Relaxed surfaces of ThCoGe2 (Cmcm)

Miller indices refer to the conventional cell with roughly a = 4.1 Å, b = 17.5 Å, c = 4.0 Å. A slab's termination, or an adsorbate's site, needn't be the most stable one. Unless it was free, the lattice is the bulk crystal's, which may come from another functional.

A (061) slab (6 Co, 12 Ge and 6 Th atoms, net moment 0.6 μB), relaxed in RPBE:
24
Lattice="4.2009 0 0 2.1004 15.4585 0 0 0 21.609" pbc="T T F"
Ge 4.201 3.771 7.983
Ge 2.1 14.469 8.241
Ge 2.1 11.837 8.312
Th 2.1 1.497 8.458
Co 4.201 6.075 8.49
Ge 2.1 7.127 8.459
Th 4.201 9.473 8.857
Co 2.1 4.511 8.96
Co 4.201 2.738 10.192
Ge 4.201 0.324 10.48
Th 4.201 13.371 10.592
Ge 2.1 10.954 10.726
Ge 2.1 8.359 10.883
Th 4.201 5.942 11.017
Ge 2.1 3.53 11.129
Co 2.1 1.116 11.417
Co 2.1 14.802 12.649
Th 4.201 9.839 12.752
Ge 2.1 12.186 13.15
Co 4.201 13.237 13.119
Th 4.201 2.357 13.151
Ge 2.1 7.476 13.297
Ge 2.1 4.843 13.368
Ge 2.1 0.083 13.626

A (061) slab with H added as an adsorbate (12 Co, 24 Ge, 1 H and 12 Th atoms, net moment 1.4 μB), relaxed in RPBE with the first 24 atoms held:
49
Lattice="8.4018 0 0 2.1004 15.4585 0 0 0 21.609" pbc="T T F"
Ge 4.201 3.768 6.731
Ge 8.402 3.768 6.731
Ge 2.1 14.468 6.991
Ge 6.301 14.468 6.991
Ge 2.1 11.836 7.062
Ge 6.301 11.836 7.062
Th 2.1 1.496 7.207
Th 6.301 1.496 7.207
Co 4.201 6.072 7.241
Co 8.402 6.072 7.241
Ge 2.1 7.124 7.21
Ge 6.301 7.124 7.21
Th 4.201 9.472 7.608
Th 8.402 9.472 7.608
Co 2.1 4.506 7.709
Co 6.301 4.506 7.709
Co 4.201 2.738 8.941
Co 8.402 2.738 8.941
Ge 4.201 0.325 9.229
Ge 8.402 0.325 9.229
Th 4.201 13.371 9.341
Th 8.402 13.371 9.341
Ge 2.1 10.954 9.476
Ge 6.301 10.954 9.476
Ge 2.101 8.343 9.627
Ge 6.3 8.362 9.649
Th 4.202 5.941 9.764
Th 8.4 5.941 9.762
Ge 2.101 3.522 9.872
Ge 6.3 3.526 9.875
Co 2.092 1.109 10.175
Co 6.31 1.11 10.175
Co 6.302 14.809 11.393
Co 2.1 14.912 11.424
Th 4.144 9.842 11.527
Th 8.458 9.84 11.526
Ge 2.101 12.454 11.835
Th 4.202 2.357 11.903
Th 8.401 2.392 11.911
Ge 6.302 12.156 11.893
Co 4.238 13.248 11.885
Co 8.366 13.248 11.886
Ge 2.106 7.407 12.021
Ge 2.097 4.809 12.119
Ge 6.295 4.863 12.109
Ge 6.299 7.508 12.065
Ge 2.109 0.105 12.402
Ge 6.293 0.103 12.404
H 2.098 10.335 12.408

A (061) slab with H added as an adsorbate (12 Co, 24 Ge, 1 H and 12 Th atoms, net moment 1.4 μB), relaxed in RPBE with the first 24 atoms held:
49
Lattice="8.4018 0 0 2.1004 15.4585 0 0 0 21.609" pbc="T T F"
Ge 4.201 3.768 6.731
Ge 8.402 3.768 6.731
Ge 2.1 14.468 6.991
Ge 6.301 14.468 6.991
Ge 2.1 11.836 7.062
Ge 6.301 11.836 7.062
Th 2.1 1.496 7.207
Th 6.301 1.496 7.207
Co 4.201 6.072 7.241
Co 8.402 6.072 7.241
Ge 2.1 7.124 7.21
Ge 6.301 7.124 7.21
Th 4.201 9.472 7.608
Th 8.402 9.472 7.608
Co 2.1 4.506 7.709
Co 6.301 4.506 7.709
Co 4.201 2.738 8.941
Co 8.402 2.738 8.941
Ge 4.201 0.325 9.229
Ge 8.402 0.325 9.229
Th 4.201 13.371 9.341
Th 8.402 13.371 9.341
Ge 2.1 10.954 9.476
Ge 6.301 10.954 9.476
Ge 2.108 8.356 9.634
Ge 6.304 8.35 9.637
Th 4.205 5.933 9.749
Th 8.416 5.951 9.722
Ge 2.086 3.512 9.875
Ge 6.309 3.53 9.875
Co 2.101 1.102 10.169
Co 6.3 1.12 10.17
Co 2.105 14.81 11.405
Co 6.304 14.797 11.4
Th 4.205 9.848 11.503
Th 8.4 9.85 11.497
Th 4.21 2.339 11.89
Th 8.412 2.306 11.905
Ge 2.102 12.183 11.898
Ge 6.301 12.186 11.898
Co 4.2 13.23 11.861
Co 8.404 13.229 11.863
H 3.73 4.773 12.021
Ge 6.397 4.844 12.132
Ge 2.074 7.531 12.068
Ge 6.307 7.464 12.056
Ge 1.996 4.882 12.209
Ge 2.113 0.073 12.391
Ge 6.298 0.073 12.382

A (061) slab with H added as an adsorbate (12 Co, 24 Ge, 1 H and 12 Th atoms, net moment 2.5 μB), relaxed in RPBE with the first 24 atoms held:
49
Lattice="8.4018 0 0 2.1004 15.4585 0 0 0 21.609" pbc="T T F"
Ge 4.201 3.768 6.731
Ge 8.402 3.768 6.731
Ge 2.1 14.468 6.991
Ge 6.301 14.468 6.991
Ge 2.1 11.836 7.062
Ge 6.301 11.836 7.062
Th 2.1 1.496 7.207
Th 6.301 1.496 7.207
Co 4.201 6.072 7.241
Co 8.402 6.072 7.241
Ge 2.1 7.124 7.21
Ge 6.301 7.124 7.21
Th 4.201 9.472 7.608
Th 8.402 9.472 7.608
Co 2.1 4.506 7.709
Co 6.301 4.506 7.709
Co 4.201 2.738 8.941
Co 8.402 2.738 8.941
Ge 4.201 0.325 9.229
Ge 8.402 0.325 9.229
Th 4.201 13.371 9.341
Th 8.402 13.371 9.341
Ge 2.1 10.954 9.476
Ge 6.301 10.954 9.476
Ge 2.113 8.361 9.642
Ge 6.288 8.36 9.642
Th 4.2 5.93 9.763
Th 8.401 5.94 9.768
Ge 2.1 3.518 9.872
Ge 6.302 3.528 9.874
Co 6.302 1.118 10.141
Co 2.1 1.093 10.182
Co 2.119 14.73 11.391
Co 6.28 14.727 11.391
Th 8.402 9.818 11.505
Th 4.201 9.893 11.546
Th 4.2 2.345 11.885
Th 8.402 2.347 11.885
Ge 2.045 12.194 11.876
Ge 6.356 12.193 11.879
Co 8.401 13.247 11.895
Ge 2.11 7.467 12.048
Ge 6.295 7.468 12.049
Ge 2.099 4.823 12.117
Ge 6.294 4.828 12.118
Co 4.2 13.051 12.145
Ge 6.3 0.079 12.34
Ge 4.2 15.441 12.341
H 4.198 11.791 13.067
